Relaxed surfaces of CuZnGaTe3 (Cm)

Miller indices refer to the conventional cell with roughly a = 14.2 Å, b = 4.3 Å, c = 6.1 Å, beta = 115.3°. A slab's termination, or an adsorbate's site, needn't be the most stable one. Unless it was free, the lattice is the bulk crystal's, which may come from another functional.

A (010) slab (5 Cu, 5 Ga, 15 Te and 5 Zn atoms), relaxed in r2SCAN:
30
Lattice="6.0567 0 0 -0.0004 12.8254 0 0 0 22.8387" pbc="T T F"
Te 1.578 6.399 6.894
Te 1.565 10.7 6.938
Te 1.624 2.097 7.01
Zn 0.383 4.241 7.698
Ga 0.439 8.535 7.677
Cu 0.403 12.813 7.678
Ga 3.012 2.079 9.218
Cu 2.822 6.417 9.175
Zn 2.922 10.772 9.198
Te 4.406 4.348 9.286
Te 4.43 8.49 9.288
Te 4.554 12.803 9.293
Te 1.445 2.095 11.419
Zn 5.972 4.304 11.419
Te 1.526 6.409 11.419
Ga 6.044 8.517 11.419
Te 1.44 10.713 11.419
Cu 5.983 12.818 11.419
Te 4.554 12.803 13.545
Ga 3.012 2.079 13.62
Te 4.406 4.348 13.553
Te 4.43 8.49 13.551
Zn 2.922 10.772 13.641
Cu 2.822 6.417 13.664
Zn 0.383 4.241 15.14
Ga 0.439 8.535 15.162
Cu 0.403 12.813 15.161
Te 1.624 2.097 15.829
Te 1.578 6.399 15.944
Te 1.565 10.7 15.9

A (112) slab (5 Cu, 5 Ga, 15 Te and 5 Zn atoms), relaxed in r2SCAN with the first 6 atoms held:
30
Lattice="7.4091 0 0 -0.0075 10.5014 0 0 0 22.9196" pbc="T T F"
Cu 3.692 0.011 11.427
Te 6.102 6.127 11.412
Te 3.626 2.565 11.507
Ga 6.077 3.44 11.497
Zn 1.226 6.984 11.478
Te 1.255 9.629 11.464
Te 3.554 2.685 6.933
Te 6.032 6.079 6.899
Te 1.076 9.682 7.155
Cu 5.717 3.723 7.698
Zn 3.423 0.307 7.793
Ga 0.722 7.141 7.777
Cu 5.056 6.917 9.133
Zn 2.582 3.44 9.218
Te 7.368 2.682 9.293
Te 2.539 6.127 9.32
Ga 7.29 0.025 9.379
Te 4.897 9.487 9.409
Te 4.901 9.611 13.512
Te 0.062 2.64 13.603
Te 2.384 6.033 13.645
Cu 2.557 3.453 13.688
Ga 4.835 6.915 13.69
Zn 0.02 10.485 13.662
Ga 3.309 0.241 15.221
Zn 5.749 3.747 15.19
Cu 0.86 7.297 15.172
Te 6.065 6.228 15.871
Te 1.091 9.679 15.934
Te 3.551 2.665 15.972

A (51-2) slab (5 Cu, 5 Ga, 15 Te and 5 Zn atoms), relaxed in r2SCAN with the first 6 atoms held:
30
Lattice="7.4089 0 0 0.0078 10.5014 0 0 0 22.9474" pbc="T T F"
Cu 4.929 3.498 11.429
Zn 2.511 6.971 11.446
Te 2.515 9.616 11.413
Te 7.357 2.613 11.47
Te 4.968 6.052 11.524
Ga 0.014 10.428 11.535
Te 2.648 9.665 6.82
Te 0.049 2.645 7.07
Te 5.014 6.202 7.15
Zn 0.491 0.104 7.7
Cu 2.834 7.36 7.731
Ga 5.257 3.725 7.883
Cu 3.544 10.34 9.119
Zn 1.268 3.502 9.264
Te 1.279 6.135 9.288
Te 6.088 9.652 9.342
Te 3.676 2.45 9.409
Ga 6.191 6.98 9.392
Te 3.742 2.58 13.523
Te 1.131 6.109 13.587
Ga 1.259 3.414 13.692
Cu 6.049 6.977 13.689
Te 6.193 9.557 13.675
Zn 3.697 10.418 13.667
Cu 0.39 0.236 15.197
Zn 5.303 3.757 15.197
Ga 2.872 7.209 15.199
Te 0.134 2.66 15.903
Te 2.549 9.642 15.922
Te 5.067 6.19 15.984

A (100) slab (2 Cu, 2 Ga, 6 Te and 2 Zn atoms), relaxed in r2SCAN with the first 4 atoms held:
12
Lattice="4.2894 0 0 0 6.0567 0 0 0 25.0162" pbc="T T F"
Te 0 1.522 11.474
Zn 2.145 3.071 11.454
Te 2.145 4.66 13.543
Cu 0 6.051 13.558
Te 0 1.472 6.995
Cu 2.145 2.583 7.695
Ga 0 0.147 9.171
Te 2.145 4.565 9.27
Te 0 1.587 15.597
Ga 2.145 3.185 15.671
Zn 0 5.742 17.299
Te 2.145 4.482 18.015
